Relaxed structures: Fm-3m NaBr(110) on I-42d CuGaS2(101)

4 cells of NaBr(110) on 3 of CuGaS2(101), with [1-11] along [1-3-1]; the film is strained by −0.4% and −4.5% in the plane and +2.5% along its normal. The learned potential PET-MAD placed the film on the substrate, for up to three pairs of terminations. DFT then relaxed up to 6 Å on each side of the interface, with the rest of the substrate held and the rest of the film rigid, and the same atoms of each slab alone.

The interface (36 Br, 30 Cu, 30 Ga, 36 Na and 60 S atoms), relaxed in r2SCAN+rVV10:
192
Lattice="7.9583 5.8653 0 -7.9583 5.8653 0 0 0 56" pbc="T T F"
S -1.647 1.563 7.112
S -4.299 7.428 7.112
S 1.006 7.428 7.112
Cu -0.073 0.267 7.666
Cu -2.726 6.132 7.666
Cu 2.58 6.132 7.666
Cu -0.305 2.854 8.318
Cu -2.958 8.719 8.318
Cu 2.348 8.719 8.318
S -6.537 4.95 8.618
S -1.231 4.95 8.618
S 4.074 4.95 8.618
Ga -5.22 6.821 9.069
Ga 0.085 6.821 9.069
Ga 5.391 6.821 9.069
S 1.361 2.685 9.774
S -1.292 8.55 9.774
S 4.013 8.55 9.774
Ga -2.66 4.486 10.364
Ga 2.645 4.486 10.364
Ga -0.008 10.351 10.364
S -3.987 6.245 10.948
S 1.318 6.245 10.948
S 6.624 6.245 10.948
Cu 0.001 2.138 11.525
Cu -2.652 8.004 11.525
Cu 2.654 8.004 11.525
S -1.324 3.899 12.125
S 3.982 3.899 12.125
S 1.329 9.764 12.125
Cu -5.306 5.665 12.716
Cu 0 5.665 12.716
Cu 5.306 5.665 12.716
S 1.326 1.565 13.306
S -1.326 7.43 13.306
S 3.979 7.43 13.306
Ga -2.653 3.332 13.899
Ga 2.653 3.332 13.899
Ga 0 9.197 13.899
S -3.982 5.098 14.491
S 1.324 5.098 14.491
S 6.629 5.098 14.491
Ga 0 0.999 15.082
Ga -2.653 6.865 15.082
Ga 2.653 6.865 15.082
S -1.326 2.767 15.676
S -3.979 8.632 15.676
S 1.326 8.632 15.676
Cu -5.306 4.532 16.265
Cu 0 4.532 16.265
Cu 5.306 4.532 16.265
S -6.629 6.298 16.857
S -1.324 6.298 16.857
S 3.982 6.298 16.857
Cu -2.653 2.199 17.448
Cu 2.653 2.199 17.448
Cu 0 8.065 17.448
S -3.979 3.964 18.038
S 1.326 3.964 18.038
S -1.326 9.83 18.038
Ga -2.653 5.732 18.631
Ga 2.653 5.732 18.631
Ga 0 11.597 18.631
S -1.329 1.633 19.223
S -3.982 7.498 19.223
S 1.324 7.498 19.223
Ga 0 3.399 19.814
Ga -2.653 9.264 19.814
Ga 2.653 9.264 19.814
S -6.632 5.166 20.408
S -1.326 5.166 20.408
S 3.979 5.166 20.408
Cu -5.306 6.931 20.997
Cu 0 6.932 20.997
Cu 5.306 6.931 20.997
S 1.329 2.832 21.589
S -1.324 8.698 21.589
S 3.982 8.698 21.589
Cu -2.653 4.599 22.18
Cu 2.653 4.599 22.18
Cu 0 10.464 22.18
S -3.979 6.364 22.769
S 1.326 6.364 22.769
S 6.632 6.364 22.769
Ga 0 2.266 23.363
Ga -2.653 8.131 23.363
Ga 2.653 8.131 23.363
S -1.329 4.032 23.955
S 3.977 4.032 23.955
S 1.324 9.898 23.955
Ga -5.305 5.798 24.533
Ga -0.003 5.805 24.537
Ga 5.3 5.811 24.538
S 1.317 1.675 25.145
S -1.327 7.562 25.152
S 3.974 7.575 25.155
Cu 2.642 3.443 25.714
Cu -2.624 3.459 25.744
Cu 0.036 9.307 25.768
S -3.991 5.212 26.286
S 6.635 5.226 26.29
S 1.374 5.26 26.269
Cu -2.637 6.942 26.933
Cu 0.073 1.053 26.98
Cu 2.657 7.029 26.96
S -1.207 2.886 27.44
S -3.993 8.712 27.471
S 1.297 8.758 27.612
Ga 0.068 4.715 28.045
Ga 5.207 4.737 27.99
Ga -5.285 4.685 28.098
S -1.362 6.344 28.738
S -6.659 6.35 28.831
S 3.978 6.482 28.756
Ga -2.641 2.393 29.13
Ga 2.516 2.354 29.162
Ga -0.312 8.267 29.175
S -3.751 4.248 29.661
S 1.47 4.239 29.764
S -1.621 9.957 29.798
Br -1.089 2.059 31.136
Na 3.696 5.093 31.437
Br -4.39 7.727 31.471
Na -0.506 4.955 31.579
Br 0.025 7.808 31.716
Na -0.164 11.105 31.684
Na -4.405 4.699 32.129
Br 3.52 7.762 32.238
Na -2.245 7.922 33.701
Br 1.591 4.835 33.831
Br 5.667 4.905 33.797
Na -2.331 1.991 33.946
Na 1.743 2.054 33.886
Br -2.282 5.009 33.911
Br -6.409 5.051 33.971
Na 1.62 7.787 34.117
Br -0.328 2.009 36.005
Na -0.314 4.934 36.046
Na 3.64 4.948 35.954
Br -4.27 7.886 35.984
Na -4.307 4.963 36.063
Br -0.384 7.876 36.054
Br 3.654 7.89 36.135
Na -0.408 10.806 36.066
Na -2.329 2.017 38.182
Na 1.65 2.017 38.182
Br -6.309 4.949 38.182
Br -2.33 4.949 38.182
Br 1.65 4.949 38.182
Br 5.629 4.949 38.182
Na -2.329 7.882 38.182
Na 1.65 7.882 38.182
Br -0.34 2.017 40.317
Na -4.319 4.949 40.317
Na -0.34 4.949 40.317
Na 3.639 4.949 40.317
Br -4.319 7.882 40.317
Br -0.34 7.882 40.317
Br 3.639 7.882 40.317
Na -0.34 10.815 40.317
Na -2.329 2.017 42.452
Na 1.65 2.017 42.452
Br -6.309 4.949 42.452
Br -2.33 4.949 42.452
Br 1.65 4.949 42.452
Br 5.629 4.949 42.452
Na -2.329 7.882 42.452
Na 1.65 7.882 42.452
Br -0.338 2.014 44.604
Na -4.323 4.948 44.551
Na -0.344 4.948 44.551
Na 3.635 4.948 44.551
Br -4.317 7.88 44.604
Br -0.338 7.88 44.604
Br 3.642 7.88 44.604
Na -0.344 10.814 44.551
Br -6.312 4.948 46.681
Br -2.333 4.948 46.681
Br 1.647 4.948 46.681
Br 5.626 4.948 46.681
Na -2.321 2.017 46.803
Na 1.658 2.017 46.803
Na -2.321 7.883 46.803
Na 1.658 7.883 46.803
Na -4.326 4.949 48.686
Na -0.347 4.949 48.686
Na 3.633 4.949 48.686
Na -0.347 10.814 48.686
Br -0.333 2.014 48.911
Br -4.312 7.88 48.911
Br -0.333 7.88 48.911
Br 3.646 7.88 48.911

The strained slab of Fm-3m NaBr(110) alone (36 Br and 36 Na atoms), relaxed in r2SCAN+rVV10:
72
Lattice="7.9583 5.8653 0 -7.9583 5.8653 0 0 0 30.24" pbc="T T F"
Br -0.325 2.014 6.527
Br -4.304 7.879 6.527
Br -0.325 7.879 6.527
Br 3.654 7.879 6.527
Na -4.313 4.948 6.749
Na -0.334 4.948 6.749
Na 3.645 4.948 6.749
Na -0.334 10.813 6.749
Na -2.316 2.015 8.634
Na 1.663 2.015 8.634
Na -2.316 7.88 8.634
Na 1.663 7.88 8.634
Br -6.3 4.947 8.755
Br -2.321 4.947 8.755
Br 1.658 4.947 8.755
Br 5.638 4.947 8.755
Br -0.328 2.015 10.835
Br -4.307 7.88 10.835
Br -0.328 7.88 10.835
Br 3.651 7.88 10.835
Na -4.309 4.949 10.882
Na -0.33 4.949 10.882
Na 3.649 4.949 10.882
Na -0.33 10.814 10.882
Na -2.318 2.017 12.984
Na 1.661 2.017 12.984
Br -6.298 4.95 12.984
Br -2.318 4.95 12.984
Br 1.661 4.95 12.984
Br 5.64 4.95 12.984
Na -2.318 7.883 12.984
Na 1.661 7.883 12.984
Br -0.329 2.017 15.119
Na -4.308 4.95 15.119
Na -0.329 4.95 15.119
Na 3.65 4.95 15.119
Br -4.308 7.883 15.119
Br -0.329 7.883 15.119
Br 3.65 7.883 15.119
Na -0.329 10.815 15.119
Na -2.318 2.017 17.254
Na 1.661 2.017 17.254
Br -6.298 4.95 17.254
Br -2.318 4.95 17.254
Br 1.661 4.95 17.254
Br 5.64 4.95 17.254
Na -2.318 7.883 17.254
Na 1.661 7.883 17.254
Br -0.327 2.015 19.406
Na -4.312 4.949 19.353
Na -0.333 4.949 19.353
Na 3.647 4.949 19.353
Br -4.306 7.88 19.406
Br -0.327 7.88 19.406
Br 3.653 7.881 19.406
Na -0.332 10.814 19.353
Br -6.301 4.948 21.483
Br -2.321 4.948 21.483
Br 1.658 4.948 21.483
Br 5.637 4.948 21.483
Na -2.31 2.018 21.605
Na 1.669 2.018 21.605
Na -2.31 7.883 21.605
Na 1.669 7.883 21.605
Na -4.315 4.95 23.488
Na -0.335 4.95 23.488
Na 3.644 4.95 23.488
Na -0.335 10.815 23.488
Br -0.322 2.015 23.713
Br -4.301 7.88 23.713
Br -0.322 7.88 23.713
Br 3.657 7.88 23.713

The interface (36 Br, 30 Cu, 30 Ga, 36 Na and 60 S atoms), relaxed in r2SCAN+rVV10:
192
Lattice="7.9583 5.8653 0 -7.9583 5.8653 0 0 0 56" pbc="T T F"
S -6.631 5.031 7.042
S -1.326 5.031 7.042
S 3.98 5.031 7.042
S 1.266 2.735 8.029
S -1.387 8.601 8.029
S 3.919 8.601 8.029
Ga -5.686 6.636 8.167
Ga -0.381 6.636 8.167
Ga 4.925 6.636 8.167
Ga -2.661 4.394 8.721
Ga 2.645 4.394 8.721
Ga -0.008 10.259 8.721
S -3.904 6.236 9.45
S 1.401 6.236 9.45
S 6.707 6.236 9.45
Cu 0.099 2.175 9.91
Cu -2.554 8.04 9.91
Cu 2.752 8.04 9.91
S -1.339 3.873 10.552
S 3.967 3.873 10.552
S 1.314 9.738 10.552
Cu -5.339 5.646 11.133
Cu -0.033 5.646 11.133
Cu 5.272 5.646 11.133
S 1.327 1.569 11.744
S -1.326 7.435 11.744
S 3.98 7.435 11.744
Ga -2.653 3.332 12.334
Ga 2.653 3.332 12.334
Ga 0 9.197 12.334
S -3.982 5.098 12.925
S 1.324 5.098 12.925
S 6.629 5.098 12.925
Ga 0 0.999 13.517
Ga -2.653 6.865 13.517
Ga 2.653 6.865 13.517
S -1.326 2.767 14.11
S -3.979 8.632 14.11
S 1.326 8.632 14.11
Cu -5.306 4.532 14.7
Cu 0 4.532 14.7
Cu 5.306 4.532 14.7
S -6.629 6.298 15.291
S -1.324 6.298 15.291
S 3.982 6.298 15.291
Cu -2.653 2.199 15.883
Cu 2.653 2.199 15.883
Cu 0 8.065 15.883
S -3.979 3.964 16.472
S 1.326 3.964 16.472
S -1.326 9.83 16.472
Ga -2.653 5.732 17.066
Ga 2.653 5.732 17.066
Ga 0 11.597 17.066
S -1.329 1.633 17.657
S -3.982 7.498 17.657
S 1.324 7.498 17.657
Ga 0 3.399 18.248
Ga -2.653 9.264 18.248
Ga 2.653 9.264 18.248
S -6.632 5.166 18.842
S -1.326 5.166 18.842
S 3.979 5.166 18.842
Cu -5.306 6.931 19.431
Cu 0 6.932 19.431
Cu 5.306 6.931 19.431
S 1.329 2.832 20.023
S -1.324 8.698 20.023
S 3.982 8.698 20.023
Cu -2.653 4.599 20.614
Cu 2.653 4.599 20.614
Cu 0 10.464 20.614
S -3.979 6.364 21.204
S 1.326 6.364 21.204
S 6.632 6.364 21.204
Ga 0 2.266 21.797
Ga -2.653 8.131 21.797
Ga 2.653 8.131 21.797
S -1.329 4.032 22.389
S 3.977 4.032 22.389
S 1.324 9.898 22.389
Ga -5.306 5.798 22.98
Ga 0 5.798 22.98
Ga 5.306 5.799 22.98
S 1.326 1.701 23.574
S -1.326 7.566 23.574
S 3.979 7.566 23.574
Cu -2.653 3.466 24.163
Cu 2.653 3.466 24.163
Cu 0 9.331 24.163
S 1.352 5.242 24.737
S 6.646 5.229 24.746
S -3.962 5.251 24.748
Cu -0.003 1.135 25.344
Cu -2.616 6.998 25.388
Cu 2.666 7.01 25.365
S -1.317 2.912 25.925
S -3.976 8.759 25.914
S 1.323 8.771 25.933
Ga 5.338 4.622 26.519
Ga -5.314 4.663 26.49
Ga 0.022 4.662 26.494
S -6.638 6.434 27.114
S 4.059 6.434 27.082
S -1.203 6.486 27.118
Ga -2.584 2.337 27.746
Ga 2.688 2.316 27.713
Ga 0.142 8.229 27.828
S -3.955 4.117 28.237
S 1.358 4.119 28.278
S -1.309 9.977 28.346
Cu -2.905 6.066 28.396
Cu 2.431 6.058 28.496
Cu -0.309 0.251 28.576
S -4.166 7.495 29.516
S 1.362 7.629 29.622
S -1.566 1.735 29.668
Cu -0.17 3.411 29.673
Cu -2.903 9.289 29.666
Cu 2.712 9.318 29.939
Na 4.283 7.321 31.707
Br -3.925 4.351 31.836
Br 4.2 4.481 31.763
Br 0.172 10.399 31.826
Br 0.118 4.485 31.884
Na 0.149 1.478 31.964
Na 0.102 7.468 31.968
Na -3.899 7.29 32.119
Na 2.168 4.462 33.919
Br 2.177 7.355 33.945
Na -1.8 10.338 33.912
Br -1.857 1.518 34.011
Na -5.871 4.412 33.951
Na -1.869 4.403 33.964
Br -1.849 7.366 34.025
Br -5.857 7.396 34.069
Na 0.117 1.512 36.147
Br 0.15 4.449 36.111
Br 4.136 4.445 36.099
Br -3.845 4.452 36.114
Na 0.18 7.368 36.111
Na 4.113 7.378 36.108
Br 0.141 10.298 36.128
Na -3.835 7.386 36.156
Br -1.845 1.512 38.256
Na -5.824 4.444 38.256
Na -1.845 4.444 38.256
Na 2.134 4.444 38.256
Br -5.824 7.377 38.256
Br -1.845 7.377 38.256
Br 2.134 7.377 38.256
Na -1.845 10.31 38.256
Na 0.144 1.512 40.391
Br -3.835 4.444 40.391
Br 0.144 4.444 40.391
Br 4.123 4.444 40.391
Na -3.835 7.377 40.391
Na 0.144 7.377 40.391
Na 4.123 7.377 40.391
Br 0.144 10.31 40.391
Br -1.845 1.512 42.526
Na -5.824 4.444 42.526
Na -1.845 4.444 42.526
Na 2.134 4.444 42.526
Br -5.824 7.377 42.526
Br -1.845 7.377 42.526
Br 2.134 7.377 42.526
Na -1.845 10.31 42.526
Na 0.141 1.511 44.625
Na -3.838 7.376 44.625
Na 0.141 7.376 44.625
Na 4.12 7.376 44.625
Br -3.833 4.442 44.678
Br 0.147 4.442 44.678
Br 4.126 4.442 44.678
Br 0.147 10.308 44.678
Br -1.848 1.51 46.755
Br -5.827 7.375 46.755
Br -1.848 7.375 46.755
Br 2.131 7.375 46.755
Na -5.816 4.445 46.877
Na -1.837 4.445 46.877
Na 2.142 4.445 46.877
Na -1.837 10.31 46.877
Na 0.138 1.512 48.76
Na -3.841 7.377 48.76
Na 0.138 7.377 48.76
Na 4.117 7.377 48.76
Br -3.828 4.442 48.985
Br 0.151 4.442 48.985
Br 4.131 4.442 48.985
Br 0.151 10.307 48.985
